Relaxed structures: Fm-3m Ag(111) on P63/mmc La(0001)

12 cells of Ag(111) on 7 of La(0001), with [1-21] along [5-4-10]; the film is strained by −0.8% and −0.8% in the plane and +0.7% along its normal. The learned potential PET-MAD placed the film on the substrate, for up to three pairs of terminations. DFT then relaxed up to 6 Å on each side of the interface, with the rest of the substrate held and the rest of the film rigid, and the same atoms of each slab alone.

The strained slab of Fm-3m Ag(111) alone (Ag60), relaxed in r2SCAN+rVV10:
60
Lattice="-1.8751 9.7435 0 -7.5005 -6.4957 0 0 0 23.04" pbc="T T F"
Ag -6.107 -4.802 6.776
Ag -7.981 -2.637 6.777
Ag -5.17 -2.096 6.776
Ag -2.358 -1.554 6.776
Ag -7.045 0.07 6.776
Ag -4.232 0.611 6.779
Ag -1.419 1.152 6.779
Ag -8.921 2.235 6.776
Ag -6.108 2.777 6.776
Ag -3.294 3.318 6.78
Ag -5.17 5.482 6.776
Ag -2.357 6.024 6.776
Ag -7.67 -4.259 9.158
Ag -4.858 -3.718 9.158
Ag -6.732 -1.552 9.158
Ag -3.92 -1.012 9.158
Ag -1.108 -0.472 9.158
Ag -8.608 0.613 9.158
Ag -5.796 1.155 9.158
Ag -2.983 1.695 9.161
Ag -7.672 3.319 9.158
Ag -4.858 3.86 9.158
Ag -2.044 4.402 9.159
Ag -3.92 6.565 9.158
Ag -7.36 -5.881 11.521
Ag -6.422 -3.175 11.521
Ag -3.61 -2.634 11.521
Ag -8.297 -1.01 11.521
Ag -5.485 -0.468 11.521
Ag -2.672 0.073 11.521
Ag -7.36 1.697 11.521
Ag -4.547 2.238 11.521
Ag -1.734 2.779 11.521
Ag -6.422 4.403 11.521
Ag -3.61 4.945 11.521
Ag -2.672 7.651 11.521
Ag -6.105 -4.801 13.887
Ag -7.981 -2.636 13.887
Ag -5.168 -2.094 13.887
Ag -2.355 -1.553 13.887
Ag -7.043 0.071 13.887
Ag -4.23 0.612 13.887
Ag -1.418 1.154 13.887
Ag -8.918 2.236 13.887
Ag -6.105 2.777 13.887
Ag -3.293 3.319 13.887
Ag -5.168 5.484 13.887
Ag -2.355 6.025 13.887
Ag -7.671 -4.259 16.264
Ag -4.858 -3.718 16.264
Ag -6.733 -1.553 16.264
Ag -3.92 -1.012 16.264
Ag -1.108 -0.47 16.264
Ag -8.608 0.612 16.264
Ag -5.795 1.154 16.264
Ag -2.983 1.695 16.264
Ag -7.671 3.319 16.264
Ag -4.858 3.86 16.264
Ag -2.045 4.402 16.264
Ag -3.92 6.567 16.264
